Relaxed structures from a DFT study of monolayer Bi2Se3 on a polar monolayer of α-In2Se3; 1×1 on 1×1 cells, the polar layer strained to fit

They can include metastable forms, forms that only their symmetry keeps from distorting, and reference structures, such as a clean host or a free molecule. Many lattices were held, and may come from another functional.

A free-standing sheet (2 Bi and 3 Se atoms), relaxed in r2SCAN+rVV10 with the lattice free:
5
Lattice="3.5742 -2.0635 0 3.5742 2.0635 0 0 0 22" pbc="T T F"
Se 0 0 7.491
Bi 2.383 0 9.052
Se 4.766 0 11
Bi 0 0 12.948
Se 2.383 0 14.509

A free-standing sheet (2 In and 3 Se atoms), relaxed in r2SCAN+rVV10:
5
Lattice="3.5742 -2.0635 0 3.5742 2.0635 0 0 0 21" pbc="T T F"
Se 0 0 7.186
In 2.383 0 8.374
Se 2.383 0 10.888
In 4.766 0 12.544
Se 0 0 13.814

A free-standing sheet (2 Bi and 3 Se atoms), relaxed in rev-vdW-DF2 with the lattice free:
5
Lattice="3.5864 -2.0706 0 3.5864 2.0706 0 0 0 22" pbc="T T F"
Se 0 0 7.465
Bi 2.391 0 9.048
Se 4.782 0 11
Bi 0 0 12.952
Se 2.391 0 14.535

A free-standing sheet (2 In and 3 Se atoms), relaxed in rev-vdW-DF2:
5
Lattice="3.5864 -2.0706 0 3.5864 2.0706 0 0 0 21" pbc="T T F"
Se 0 0 7.14
In 2.391 0 8.361
Se 2.391 0 10.903
In 4.782 0 12.559
Se 0 0 13.86

A free-standing sheet (2 Bi, 2 In and 6 Se atoms), loosely relaxed in rev-vdW-DF2:
10
Lattice="3.5864 -2.0706 0 3.5864 2.0706 0 0 0 31" pbc="T T F"
Se 4.782 0 6.801
In 0 0 8.021
Se 0 0 10.567
In 2.391 0 12.219
Se 4.782 0 13.528
Se 4.782 0 17.12
Bi 0 0 18.71
Se 2.391 0 20.663
Bi 4.782 0 22.617
Se 0 0 24.2

A free-standing sheet (2 Bi, 2 In and 6 Se atoms), loosely relaxed in rev-vdW-DF2:
10
Lattice="3.5864 -2.0706 0 3.5864 2.0706 0 0 0 31" pbc="T T F"
Se 4.782 0 7.163
In 0 0 8.383
Se 0 0 10.927
In 2.391 0 12.58
Se 4.782 0 13.889
Se 2.391 0 16.763
Bi 4.782 0 18.348
Se 0 0 20.302
Bi 2.391 0 22.254
Se 4.782 0 23.838

A free-standing sheet (2 Bi, 2 In and 6 Se atoms), loosely relaxed in rev-vdW-DF2:
10
Lattice="3.5864 -2.0706 0 3.5864 2.0706 0 0 0 31" pbc="T T F"
Se 4.782 0 7.185
In 0 0 8.404
Se 0 0 10.952
In 2.391 0 12.6
Se 4.782 0 13.912
Se 2.391 0 16.74
Bi 0 0 18.327
Se 4.782 0 20.28
Bi 2.391 0 22.232
Se 0 0 23.815

A free-standing sheet (2 Bi, 2 In and 6 Se atoms), loosely relaxed in rev-vdW-DF2:
10
Lattice="3.5864 -2.0706 0 3.5864 2.0706 0 0 0 31" pbc="T T F"
Se 4.782 0 7.19
In 0 0 8.409
Se 0 0 10.957
In 2.391 0 12.604
Se 4.782 0 13.913
Se 0 0 16.732
Bi 4.782 0 18.321
Se 2.391 0 20.276
Bi 0 0 22.23
Se 4.782 0 23.814

A free-standing sheet (2 Bi, 2 In and 6 Se atoms), loosely relaxed in rev-vdW-DF2:
10
Lattice="3.5864 -2.0706 0 3.5864 2.0706 0 0 0 31" pbc="T T F"
Se 4.782 0 6.824
In 0 0 8.043
Se 0 0 10.589
In 2.391 0 12.242
Se 4.782 0 13.554
Se 4.782 0 17.096
Bi 2.391 0 18.686
Se 0 0 20.641
Bi 4.782 0 22.594
Se 2.391 0 24.177

A free-standing sheet (2 Bi, 2 In and 6 Se atoms), relaxed in r2SCAN+rVV10:
10
Lattice="3.5742 -2.0635 0 3.5742 2.0635 0 0 0 31" pbc="T T F"
Se 4.766 0 7.236
In 0 0 8.423
Se 0 0 10.939
In 2.383 0 12.592
Se 4.766 0 13.865
Se 0 0 16.745
Bi 2.383 0 18.309
Se 4.766 0 20.256
Bi 0 0 22.204
Se 2.383 0 23.765

A free-standing sheet (2 Bi, 2 In and 6 Se atoms), loosely relaxed in rev-vdW-DF2:
10
Lattice="3.5864 -2.0706 0 3.5864 2.0706 0 0 0 31" pbc="T T F"
Se 2.391 0 7.163
In 0 0 8.464
Se 4.782 0 10.12
In 4.782 0 12.663
Se 2.391 0 13.885
Se 4.782 0 16.763
Bi 0 0 18.35
Se 2.391 0 20.301
Bi 4.782 0 22.254
Se 0 0 23.837

A free-standing sheet (2 Bi, 2 In and 6 Se atoms), loosely relaxed in rev-vdW-DF2:
10
Lattice="3.5864 -2.0706 0 3.5864 2.0706 0 0 0 31" pbc="T T F"
Se 2.391 0 6.763
In 0 0 8.064
Se 4.782 0 9.72
In 4.782 0 12.264
Se 2.391 0 13.491
Se 2.391 0 17.158
Bi 4.782 0 18.749
Se 0 0 20.7
Bi 2.391 0 22.654
Se 4.782 0 24.236

A free-standing sheet (2 Bi, 2 In and 6 Se atoms), loosely relaxed in rev-vdW-DF2:
10
Lattice="3.5864 -2.0706 0 3.5864 2.0706 0 0 0 31" pbc="T T F"
Se 2.391 0 7.164
In 0 0 8.465
Se 4.782 0 10.121
In 4.782 0 12.664
Se 2.391 0 13.886
Se 0 0 16.761
Bi 2.391 0 18.349
Se 4.782 0 20.3
Bi 0 0 22.253
Se 2.391 0 23.837

A free-standing sheet (2 Bi, 2 In and 6 Se atoms), loosely relaxed in rev-vdW-DF2:
10
Lattice="3.5864 -2.0706 0 3.5864 2.0706 0 0 0 31" pbc="T T F"
Se 2.391 0 6.761
In 0 0 8.063
Se 4.782 0 9.719
In 4.782 0 12.262
Se 2.391 0 13.488
Se 2.391 0 17.16
Bi 0 0 18.751
Se 4.782 0 20.702
Bi 2.391 0 22.656
Se 0 0 24.238

A free-standing sheet (2 Bi, 2 In and 6 Se atoms), loosely relaxed in rev-vdW-DF2:
10
Lattice="3.5864 -2.0706 0 3.5864 2.0706 0 0 0 31" pbc="T T F"
Se 2.391 0 7.127
In 0 0 8.428
Se 4.782 0 10.084
In 4.782 0 12.628
Se 2.391 0 13.854
Se 4.782 0 16.799
Bi 2.391 0 18.385
Se 0 0 20.335
Bi 4.782 0 22.289
Se 2.391 0 23.872

A free-standing sheet (2 Bi, 2 In and 6 Se atoms), relaxed in r2SCAN+rVV10:
10
Lattice="3.5742 -2.0635 0 3.5742 2.0635 0 0 0 31" pbc="T T F"
Se 2.383 0 7.211
In 0 0 8.482
Se 4.766 0 10.137
In 4.766 0 12.651
Se 2.383 0 13.838
Se 0 0 16.77
Bi 4.766 0 18.335
Se 2.383 0 20.28
Bi 0 0 22.227
Se 4.766 0 23.788

A free-standing sheet (2 Bi, 2 In and 6 Se atoms), relaxed in rev-vdW-DF2:
10
Lattice="3.5864 -2.0706 0 3.5864 2.0706 0 0 0 31" pbc="T T F"
Se 4.782 0 7.256
In 0 0 8.475
Se 0 0 11.022
In 2.391 0 12.672
Se 4.782 0 13.981
Se 0 0 16.666
Bi 2.391 0 18.256
Se 4.782 0 20.21
Bi 0 0 22.162
Se 2.391 0 23.745

A free-standing sheet (2 Bi, 2 In and 6 Se atoms), relaxed in rev-vdW-DF2:
10
Lattice="3.5864 -2.0706 0 3.5864 2.0706 0 0 0 31" pbc="T T F"
Se 2.391 0 7.203
In 0 0 8.504
Se 4.782 0 10.16
In 4.782 0 12.705
Se 2.391 0 13.931
Se 0 0 16.719
Bi 4.782 0 18.309
Se 2.391 0 20.26
Bi 0 0 22.213
Se 4.782 0 23.796

A free-standing sheet (2 Bi and 3 Se atoms), relaxed in optB86b-vdW with the lattice free:
5
Lattice="3.5779 -2.0657 0 3.5779 2.0657 0 0 0 22" pbc="T T F"
Se 0 0 7.462
Bi 2.385 0 9.048
Se 4.771 0 11
Bi 0 0 12.952
Se 2.385 0 14.538

A free-standing sheet (2 In and 3 Se atoms), relaxed in optB86b-vdW:
5
Lattice="3.5779 -2.0657 0 3.5779 2.0657 0 0 0 21" pbc="T T F"
Se 0 0 7.139
In 2.385 0 8.363
Se 2.385 0 10.902
In 4.771 0 12.559
Se 0 0 13.861

A free-standing sheet (2 Bi, 2 In and 6 Se atoms), relaxed in optB86b-vdW:
10
Lattice="3.5779 -2.0657 0 3.5779 2.0657 0 0 0 31" pbc="T T F"
Se 4.771 0 7.249
In 0 0 8.472
Se 0 0 11.016
In 2.385 0 12.666
Se 4.771 0 13.976
Se 0 0 16.67
Bi 2.385 0 18.262
Se 4.771 0 20.215
Bi 0 0 22.166
Se 2.385 0 23.752

A free-standing sheet (2 Bi, 2 In and 6 Se atoms), relaxed in optB86b-vdW:
10
Lattice="3.5779 -2.0657 0 3.5779 2.0657 0 0 0 31" pbc="T T F"
Se 2.385 0 7.201
In 0 0 8.504
Se 4.771 0 10.16
In 4.771 0 12.702
Se 2.385 0 13.93
Se 0 0 16.718
Bi 4.771 0 18.31
Se 2.385 0 20.26
Bi 0 0 22.212
Se 4.771 0 23.798
